Relaxed point defects in Si3Ge (I-42d)

Each is one defect in a periodic cell, named by the atoms that it adds and removes. Nearby atoms may have rearranged, and its site needn't be the most stable one. Unless it was free, the lattice is the bulk crystal's, which may come from another functional.

One interstitial Si atom (Ge12Si37, charge -1, atomic moments summing to 0.3 μB), loosely relaxed in r2SCAN+rVV10:
49
Lattice="2.7415 -8.2246 -5.482 2.7415 8.2246 -5.482 8.2246 -2.7415 5.482" pbc="T T T"
Si 5.46 -2.724 -8.245
Si 4.018 1.478 -6.953
Si 6.882 -1.436 -6.93
Si 4.109 -4.043 -6.848
Si 4.611 -0.665 -6.435
Ge 5.479 -5.456 -5.488
Si 8.219 -2.738 -5.514
Ge 10.951 0.006 -5.489
Ge 5.48 5.488 -5.477
Si 2.792 2.735 -5.447
Ge 6.368 -0.69 -4.58
Si 9.445 -1.298 -4.166
Si 4.06 -6.825 -4.125
Si 6.88 -4.078 -4.112
Si 12.36 -4.057 -4.083
Si 4.019 -1.365 -4.109
Si 4.08 4.12 -4.095
Si 6.998 1.492 -3.981
Ge 10.844 -2.654 -2.857
Ge 5.476 -8.185 -2.761
Si 2.727 -5.46 -2.764
Si 8.208 -5.45 -2.755
Ge 5.446 -2.761 -2.698
Si 2.748 0.047 -2.748
Ge 5.484 2.798 -2.707
Si 8.296 0.069 -2.644
Si 9.596 -9.62 -1.372
Si 6.858 -6.789 -1.374
Si 9.584 -4.102 -1.404
Si 1.389 -1.314 -1.376
Si 6.856 -1.304 -1.362
Si 4.122 1.356 -1.36
Si 4.09 -4.189 -1.326
Si 9.685 1.351 -1.275
Si 6.894 4.166 -1.337
Si 5.502 -5.465 0.01
Si 10.936 -5.455 -0.029
Ge 8.229 -2.721 -0.002
Si 5.485 0.017 0.007
Ge 8.26 2.756 0.01
Si 9.61 -6.838 1.354
Si 6.824 -4.089 1.378
Si 4.149 -1.355 1.374
Si 9.639 -1.347 1.372
Si 6.811 1.405 1.377
Si 5.482 -2.725 2.737
Ge 8.221 0.026 2.734
Ge 8.229 -5.469 2.75
Si 8.225 -2.736 5.468

One interstitial Si atom (Ge24Si73, charge +2), relaxed in r2SCAN+rVV10:
97
Lattice="-8.2246 -8.2246 -5.482 8.2246 -8.2246 -5.482 5.4831 -5.4831 10.964" pbc="T T T"
Si 1.316 -15.071 -9.608
Si -0.002 -13.711 -8.223
Si 1.358 -12.361 -6.869
Si -1.365 -15.032 -6.847
Si -2.739 -13.704 -5.482
Si 2.698 -13.708 -5.483
Ge -5.472 -10.971 -5.496
Ge -0.003 -10.963 -5.479
Ge 5.494 -10.881 -5.485
Si 4.057 -17.854 -4.087
Si 1.401 -15.094 -4.097
Si -1.403 -12.343 -4.117
Si 4.028 -12.289 -4.068
Si -4.053 -9.61 -4.133
Si 1.408 -9.583 -4.128
Si 6.928 -9.566 -4.084
Si -1.397 -6.861 -4.133
Si 4.081 -6.853 -4.115
Si -2.74 -10.976 -2.753
Ge -5.538 -8.295 -2.803
Si -2.739 -5.478 -2.783
Si 2.737 -16.462 -2.741
Ge 0 -13.706 -2.737
Ge 5.477 -13.713 -2.655
Si 8.23 -10.972 -2.737
Si 2.695 -10.909 -2.685
Ge 0.002 -8.219 -2.748
Ge 5.486 -8.211 -2.733
Si 2.754 -5.479 -2.748
Si 1.373 -17.788 -1.373
Si -4.107 -12.293 -1.379
Si 1.365 -12.308 -1.357
Si -1.34 -9.665 -1.4
Si 9.585 -9.652 -1.353
Si 4.129 -9.621 -1.359
Si -4.163 -6.87 -1.426
Si 1.394 -6.829 -1.392
Si 4.121 -4.158 -1.378
Si -1.305 -4.088 -1.435
Si 4.084 -15.155 -1.343
Si 6.876 -12.278 -1.345
Ge 2.747 -19.187 0.002
Si 5.49 -16.458 0.011
Si 0.016 -16.444 -0.012
Ge -2.73 -13.696 -0.012
Ge 2.744 -13.705 0.015
Ge 8.234 -13.714 0.009
Si 0.003 -10.971 0.013
Si 5.485 -10.96 0.011
Ge -2.737 -8.31 0.001
Ge 2.75 -8.217 0.013
Ge 8.221 -8.225 0
Si -2.727 -5.481 0.011
Si 0.053 -5.481 -0.007
Si 4.152 -17.821 1.375
Si 1.332 -15.084 1.372
Si 6.809 -15.073 1.365
Si -1.331 -12.339 1.373
Si 4.166 -12.341 1.372
Si 9.632 -12.329 1.369
Si 1.354 -9.613 1.363
Si 6.817 -9.592 1.377
Si -1.278 -6.903 1.416
Si 4.163 -6.847 1.371
Si 1.35 -4.098 1.381
Ge 2.746 -16.448 2.742
Ge 8.218 -16.443 2.734
Si 0.015 -13.697 2.735
Si 5.489 -13.71 2.745
Si 10.969 -13.699 2.729
Ge 2.762 -10.971 2.743
Ge 8.224 -10.966 2.742
Si 5.487 -8.22 2.74
Ge 2.751 -5.486 2.742
Ge -2.735 -10.981 2.754
Si 0.06 -8.285 2.798
Si -1.341 -15.015 4.117
Si 4.117 -15.038 4.105
Si 9.574 -15.011 4.082
Si 1.383 -12.374 4.102
Si 6.855 -12.377 4.106
Si 12.327 -12.382 4.113
Si -1.375 -9.57 4.126
Si 4.122 -9.552 4.104
Si 1.388 -6.887 4.123
Si 6.858 -6.898 4.108
Si -2.738 -13.704 5.47
Si 2.744 -13.708 5.471
Si 8.226 -13.694 5.484
Ge 0.012 -10.979 5.48
Ge 5.493 -10.957 5.475
Si 2.763 -8.226 5.481
Si 2.742 -2.755 5.475
Si 1.4 -9.575 6.837
Si 6.922 -9.6 6.83
Si 4.072 -6.828 6.83
Ge 5.56 -8.149 8.153

One interstitial Ge atom (Ge25Si72, charge +2), relaxed in r2SCAN+rVV10:
97
Lattice="-8.2246 -8.2246 -5.482 8.2246 -8.2246 -5.482 5.4831 -5.4831 10.964" pbc="T T T"
Si 1.314 -15.07 -9.613
Si -0.003 -13.71 -8.226
Si 1.354 -12.358 -6.874
Si -1.365 -15.031 -6.848
Si -2.737 -13.703 -5.484
Si 2.681 -13.706 -5.484
Ge 5.493 -13.699 -5.469
Ge -5.468 -10.971 -5.5
Ge -0.003 -10.96 -5.481
Ge 5.494 -10.866 -5.487
Si 4.057 -17.853 -4.089
Si 1.397 -15.096 -4.096
Si -1.402 -12.342 -4.12
Si -4.049 -9.611 -4.139
Si 1.404 -9.576 -4.129
Si 6.929 -9.563 -4.084
Si -1.393 -6.86 -4.138
Si 4.083 -6.852 -4.119
Si 4.001 -12.263 -4.045
Si -2.736 -10.975 -2.756
Ge -5.551 -8.307 -2.818
Si -2.737 -5.476 -2.8
Si 2.758 -5.478 -2.751
Si 2.74 -16.46 -2.743
Ge 0 -13.704 -2.737
Si 8.228 -10.974 -2.74
Si 2.68 -10.892 -2.67
Ge 0.001 -8.215 -2.748
Ge 5.487 -8.208 -2.734
Ge 5.478 -13.712 -2.644
Si -4.186 -6.889 -1.452
Si -1.28 -4.066 -1.458
Si 1.376 -17.786 -1.376
Si -4.103 -12.29 -1.38
Si 1.363 -12.308 -1.352
Si -1.337 -9.666 -1.402
Si 9.581 -9.655 -1.354
Si 4.132 -9.616 -1.355
Si 1.401 -6.829 -1.396
Si 4.124 -4.158 -1.381
Si 4.085 -15.156 -1.342
Si 6.878 -12.278 -1.344
Ge 2.748 -19.186 -0.001
Si 5.492 -16.458 0.012
Si 0.021 -16.441 -0.016
Ge -2.728 -13.693 -0.014
Ge 2.747 -13.705 0.016
Ge 8.235 -13.713 0.009
Si 0.004 -10.97 0.015
Si 5.488 -10.96 0.011
Ge -2.734 -8.319 -0.001
Ge 2.755 -8.212 0.014
Ge 8.22 -8.226 -0.002
Si 0.073 -5.479 -0.008
Si 4.153 -17.821 1.371
Si 1.335 -15.082 1.372
Si 6.812 -15.073 1.365
Si -1.331 -12.336 1.374
Si 4.17 -12.342 1.371
Si 9.635 -12.328 1.365
Si 1.361 -9.614 1.362
Si 6.818 -9.591 1.376
Si -1.25 -6.924 1.436
Si 4.167 -6.843 1.371
Si 1.358 -4.095 1.382
Ge 2.748 -16.449 2.741
Ge 8.22 -16.442 2.733
Si 0.019 -13.694 2.733
Si 5.493 -13.709 2.744
Si 10.97 -13.697 2.727
Ge 2.767 -10.972 2.742
Ge 8.228 -10.964 2.74
Si 5.49 -8.218 2.74
Ge 2.757 -5.484 2.743
Ge -2.736 -10.98 2.754
Si 0.076 -8.295 2.81
Si -1.335 -15.01 4.118
Si 4.118 -15.037 4.102
Si 9.572 -15.006 4.079
Si 1.386 -12.371 4.101
Si 6.858 -12.374 4.104
Si 12.327 -12.381 4.111
Si -1.375 -9.573 4.128
Si 4.125 -9.55 4.102
Si 1.396 -6.884 4.127
Si 6.859 -6.896 4.108
Si -2.739 -13.702 5.467
Si 2.747 -13.705 5.468
Si 8.227 -13.691 5.482
Ge 0.013 -10.979 5.479
Ge 5.496 -10.955 5.472
Si 2.767 -8.224 5.481
Si 2.744 -2.753 5.473
Si 1.4 -9.571 6.833
Si 6.929 -9.599 6.824
Si 4.075 -6.824 6.829
Ge 5.575 -8.137 8.141
